Relaxed structures from a DFT study of these cases:
- the sublimation Mn2(C4H14NSi2)4(s) → Mn2(C4H14NSi2)4(g) (C4H14NSi2 has SMILES C[SiH](C)[N-][SiH](C)C); molecular crystal, 1 formula unit per primitive cell
- the sublimation 1/2 Mn2(C4H14NSi2)4(s) → MnC8H28N2Si4(g) (C4H14NSi2 has SMILES C[SiH](C)[N-][SiH](C)C); molecular crystal, 1 formula unit per primitive cell
- solid Mn2(C4H14NSi2)4 (C4H14NSi2 has SMILES C[SiH](C)[N-][SiH](C)C); molecular crystal, 1 formula unit per primitive cell
- gaseous Mn2(C4H14NSi2)4 (C4H14NSi2 has SMILES C[SiH](C)[N-][SiH](C)C); 1 formula unit per primitive cell
- gaseous MnC8H28N2Si4, the monomer of Mn2(C4H14NSi2)4 (C4H14NSi2 has SMILES C[SiH](C)[N-][SiH](C)C); 1 formula unit per primitive cell

They can include metastable forms, forms that only their symmetry keeps from distorting, and reference structures, such as a clean host or a free molecule. Many lattices were held, and may come from another functional.

The crystal (Mn2(C4H14NSi2)4), relaxed in rev-vdW-DF2 with the lattice free:
{"group": "P-1", "cell": {"a": 7.628, "b": 10.837, "c": 10.993, "alpha": 103.73, "beta": 100.67, "gamma": 91.41}, "sites": [["C", "2i", 0.0679, 0.4689, 0.3186], ["C", "2i", 0.1445, 0.2632, 0.4682], ["C", "2i", 0.1851, 0.0168, 0.6768], ["C", "2i", 0.2049, 0.6732, 0.0431], ["C", "2i", 0.2267, 0.2849, 0.8517], ["C", "2i", 0.2847, 0.8536, 0.3131], ["C", "2i", 0.4098, 0.7056, 0.5941], ["C", "2i", 0.4863, 0.559, 0.7974], ["H", "2i", 0.0264, 0.2768, 0.5133], ["H", "2i", 0.039, 0.4894, 0.2237], ["H", "2i", 0.0439, 0.5015, 0.6328], ["H", "2i", 0.075, 0.0402, 0.6075], ["H", "2i", 0.077, 0.7772, 0.7685], ["H", "2i", 0.1043, 0.6132, 0.0674], ["H", "2i", 0.1291, 0.3166, 0.78], ["H", "2i", 0.1708, 0.667, 0.9399], ["H", "2i", 0.1737, 0.9138, 0.6689], ["H", "2i", 0.1815, 0.1646, 0.4627], ["H", "2i", 0.1868, 0.8017, 0.3485], ["H", "2i", 0.189, 0.5281, 0.3746], ["H", "2i", 0.2217, 0.3451, 0.9468], ["H", "2i", 0.2557, 0.3277, 0.532], ["H", "2i", 0.2651, 0.6822, 0.5817], ["H", "2i", 0.3007, 0.9534, 0.3694], ["H", "2i", 0.3123, 0.0402, 0.6503], ["H", "2i", 0.3246, 0.0702, 0.9361], ["H", "2i", 0.3354, 0.633, 0.0629], ["H", "2i", 0.3419, 0.5312, 0.7791], ["H", "2i", 0.3523, 0.9198, 0.0983], ["H", "2i", 0.3602, 0.3019, 0.8313], ["H", "2i", 0.4137, 0.8109, 0.3325], ["H", "2i", 0.4279, 0.7944, 0.5642], ["H", "2i", 0.4383, 0.8162, 0.8515], ["H", "2i", 0.4513, 0.5151, 0.2651], ["H", "2i", 0.4576, 0.4415, 0.103], ["H", "2i", 0.4631, 0.6287, 0.5284], ["Mn", "2i", 0.1124, 0.0886, 0.0846], ["N", "2i", 0.0149, 0.9155, 0.102], ["N", "2i", 0.2505, 0.2335, 0.2115], ["Si", "2i", 0.1002, 0.2947, 0.3039], ["Si", "2i", 0.1805, 0.1118, 0.8425], ["Si", "2i", 0.2143, 0.8427, 0.1376], ["Si", "2i", 0.4737, 0.2805, 0.2355]]}

A free molecule (16 C, 56 H, 2 Mn, 4 N and 8 Si atoms), relaxed in rev-vdW-DF2:
86
pbc="F F F"
H 1.288 -4.753 -0.983
H 2.811 -5.115 -0.123
H 2.797 -4.98 -1.898
H 4.868 -1.406 -0.747
H 5.09 -2.911 -1.671
H 5.031 -2.965 0.108
H -0.305 -2.739 -4.164
H 0.949 -4.004 -4.121
H 0.778 -2.965 -5.56
H 4.426 -1.455 -3.983
H 3.687 -2.097 -5.471
H 3.975 -3.176 -4.089
H -1.288 4.753 0.983
H -2.811 5.115 0.123
H -2.797 4.98 1.898
H -4.868 1.406 0.747
H -5.09 2.911 1.671
H -5.031 2.965 -0.108
H 0.305 2.739 4.164
H -0.949 4.004 4.121
H -0.778 2.965 5.56
H -4.426 1.455 3.983
H -3.687 2.097 5.471
H -3.975 3.176 4.089
H 1.173 3.8 1.808
H 2.643 3.49 2.764
H 2.781 3.858 1.03
H 4.36 1.163 0.497
H 4.323 0.979 2.269
H 3.74 -0.34 1.227
H 0.744 4.231 -2.525
H 1.255 4.426 -0.831
H -0.389 3.845 -1.208
H 3.452 0.952 -2.167
H 3.132 2.383 -3.182
H 3.729 2.597 -1.519
H -1.173 -3.8 -1.808
H -2.643 -3.49 -2.764
H -2.781 -3.858 -1.03
H -4.36 -1.163 -0.497
H -4.323 -0.979 -2.269
H -3.74 0.34 -1.227
H -0.744 -4.231 2.525
H 0.389 -3.845 1.208
H -1.255 -4.426 0.831
H -3.452 -0.952 2.167
H -3.132 -2.383 3.182
H -3.729 -2.597 1.519
H 2.16 -2.207 0.462
H 1.573 -0.381 -4.219
H -2.16 2.207 -0.462
H -1.573 0.381 4.219
H 1.312 0.819 2.535
H 0.428 1.253 -2.515
H -1.312 -0.819 -2.535
H -0.428 -1.253 2.515
N 1.911 -1.743 -1.995
N -1.911 1.743 1.995
C 2.372 -4.562 -0.97
C 4.606 -2.474 -0.783
C 0.729 -2.977 -4.458
C 3.669 -2.154 -4.371
C -2.372 4.562 0.97
C -4.606 2.474 0.783
C -0.729 2.977 4.458
C -3.669 2.154 4.371
C 2.169 3.332 1.781
C 3.778 0.754 1.337
C 0.666 3.796 -1.515
C 3.069 1.985 -2.156
C -2.169 -3.332 -1.781
C -3.778 -0.754 -1.337
C -0.666 -3.796 1.515
C -3.069 -1.985 2.156
N 1.101 1.169 -0.027
N -1.101 -1.169 0.027
Si 2.745 -2.721 -0.872
Si 1.947 -1.747 -3.715
Si -2.745 2.721 0.872
Si -1.947 1.747 3.715
Si 2.055 1.494 1.411
Si 1.292 2.025 -1.553
Si -2.055 -1.494 -1.411
Si -1.292 -2.025 1.553
Mn 0.785 -0.771 -0.705
Mn -0.785 0.771 0.705

A free molecule (16 C, 56 H, 2 Mn, 4 N and 8 Si atoms), relaxed in rev-vdW-DF2:
86
pbc="F F F"
H 2.744 1.688 4.792
H 3.375 0.026 4.913
H 1.635 0.301 4.634
H 4.739 2.389 2.57
H 4.834 1.402 1.084
H 5.429 0.75 2.63
H 3.312 -2.734 4.278
H 4.866 -1.973 3.855
H 4.618 -3.707 3.555
H 4.572 -2.244 -0.44
H 5.437 -3.363 0.642
H 5.646 -1.601 0.825
H -3.375 -0.026 -4.913
H -1.635 -0.301 -4.634
H -2.744 -1.688 -4.792
H -4.834 -1.402 -1.084
H -5.429 -0.75 -2.63
H -4.739 -2.389 -2.57
H -3.312 2.734 -4.278
H -4.866 1.973 -3.855
H -4.618 3.707 -3.555
H -4.572 2.244 0.44
H -5.437 3.363 -0.642
H -5.646 1.601 -0.825
H -0.48 1.955 -3.695
H 0.452 3.471 -3.558
H 1.242 1.996 -4.166
H 3.434 2.289 -1.798
H 2.585 3.8 -1.384
H 2.839 2.554 -0.138
H 3.678 -1.326 -3.607
H 3.885 -0.524 -2.028
H 3.386 0.42 -3.456
H 0.264 -2.958 -1.729
H 1.677 -3.361 -2.732
H 1.904 -2.892 -1.032
H 0.48 -1.955 3.695
H -0.452 -3.471 3.558
H -1.242 -1.996 4.166
H -3.434 -2.289 1.798
H -2.585 -3.8 1.384
H -2.839 -2.554 0.138
H -3.678 1.326 3.607
H -3.386 -0.42 3.456
H -3.885 0.524 2.028
H -0.264 2.958 1.729
H -1.677 3.361 2.732
H -1.904 2.892 1.032
H 1.903 1.571 1.902
H 2.523 -3.446 1.417
H -1.903 -1.571 -1.902
H -2.523 3.446 -1.417
H -0.096 2.527 -0.76
H 0.669 -0.78 -3.796
H 0.096 -2.527 0.76
H -0.669 0.78 3.796
N 2.621 -0.849 1.755
N -2.621 0.849 -1.755
C 2.645 0.666 4.391
C 4.64 1.368 2.167
C 4.124 -2.723 3.534
C 4.913 -2.393 0.597
C -2.645 -0.666 -4.391
C -4.64 -1.368 -2.167
C -4.124 2.723 -3.534
C -4.913 2.393 -0.597
C 0.505 2.376 -3.442
C 2.61 2.713 -1.203
C 3.269 -0.547 -2.942
C 1.31 -2.688 -1.938
C -0.505 -2.376 3.442
C -2.61 -2.713 1.203
C -3.269 0.547 2.942
C -1.31 2.688 1.938
N 0.857 0.223 -1.342
N -0.857 -0.223 1.342
Si 2.946 0.639 2.538
Si 3.469 -2.341 1.808
Si -2.946 -0.639 -2.538
Si -3.469 2.341 -1.808
Si 0.963 1.949 -1.676
Si 1.471 -0.918 -2.533
Si -0.963 -1.949 1.676
Si -1.471 0.918 2.533
Mn 1.12 -0.31 0.612
Mn -1.12 0.31 -0.612

A free molecule (8 C, 28 H, 1 Mn, 2 N and 4 Si atoms, net moment 5 μB), relaxed in rev-vdW-DF2:
43
pbc="F F F"
H 1.514 -3.215 2.288
H 3.083 -2.771 3.011
H 3.03 -3.611 1.443
H 4.234 0.357 0.314
H 4.764 -1.338 0.2
H 4.796 -0.504 1.771
H 0.724 -4.256 -0.938
H 2.503 -4.257 -1.017
H 1.549 -4.418 -2.511
H 3.117 -0.442 -2.885
H 3.075 -2.008 -3.736
H 4.022 -1.832 -2.24
H -4.343 -0.1 -0.764
H -5.21 -0.081 0.795
H -4.82 1.448 -0.026
H -3.397 2.474 2.54
H -3.802 0.947 3.36
H -2.109 1.506 3.297
H -2.305 3.88 -2.573
H -3.565 3.057 -1.622
H -2.544 2.121 -2.739
H -0.637 3.993 1.375
H -1.092 5.062 0.022
H -2.353 4.252 0.98
H 1.821 -0.191 2.107
H 0.35 -1.659 -2.51
H -2.391 -0.902 1.454
H 0.075 2.6 -1.253
Mn -0.034 -0.041 -0.055
N 1.47 -1.206 -0.229
N -1.518 1.145 0.153
C 2.528 -2.85 2.062
C 4.228 -0.613 0.833
C 1.588 -3.917 -1.53
C 3.088 -1.533 -2.742
C -4.445 0.435 0.193
C -3.049 1.445 2.727
C -2.543 2.956 -2.022
C -1.348 4.127 0.545
Si 2.473 -1.193 1.176
Si 1.587 -2.047 -1.732
Si -2.807 0.512 1.113
Si -1.306 2.666 -0.637

A free molecule (8 C, 28 H, 1 Mn, 2 N and 4 Si atoms, net moment 5 μB), relaxed in rev-vdW-DF2:
43
pbc="F F F"
H -0.48 -1.982 -4.657
H -1.329 -3.115 -3.578
H 0.354 -2.648 -3.226
H -3.223 0.667 -2.714
H -3.643 -0.996 -3.187
H -2.767 0.055 -4.328
H -2.785 -0.806 1.921
H -1.319 -1.763 2.265
H -2.923 -2.516 2.394
H -1.454 -4.389 -1.161
H -2.131 -4.773 0.439
H -0.493 -4.08 0.304
H 2.452 2.861 3.292
H 0.976 3.629 3.917
H 1.115 1.85 3.892
H -1.618 1.8 2.313
H -1.649 3.578 2.324
H -1.774 2.705 0.782
H 4.532 1.762 -1.245
H 3.768 3.068 -0.304
H 2.952 2.425 -1.748
H 3.324 -0.407 2.238
H 4.746 -0.104 1.204
H 4.096 1.197 2.23
H -0.22 0.288 -2.667
H -3.629 -2.361 -0.555
H 0.982 4.019 0.927
H 2.396 -0.346 -0.659
Mn -0.042 0.09 -0.133
N -1.286 -1.164 -0.874
N 1.115 1.373 0.699
C -0.611 -2.278 -3.604
C -2.867 -0.217 -3.265
C -2.323 -1.8 1.809
C -1.513 -4.049 -0.115
C 1.356 2.772 3.337
C -1.283 2.699 1.769
C 3.567 2.149 -0.878
C 3.817 0.339 1.596
Si -1.241 -0.843 -2.569
Si -2.23 -2.314 0.002
Si 0.593 2.739 1.618
Si 2.69 0.886 0.197
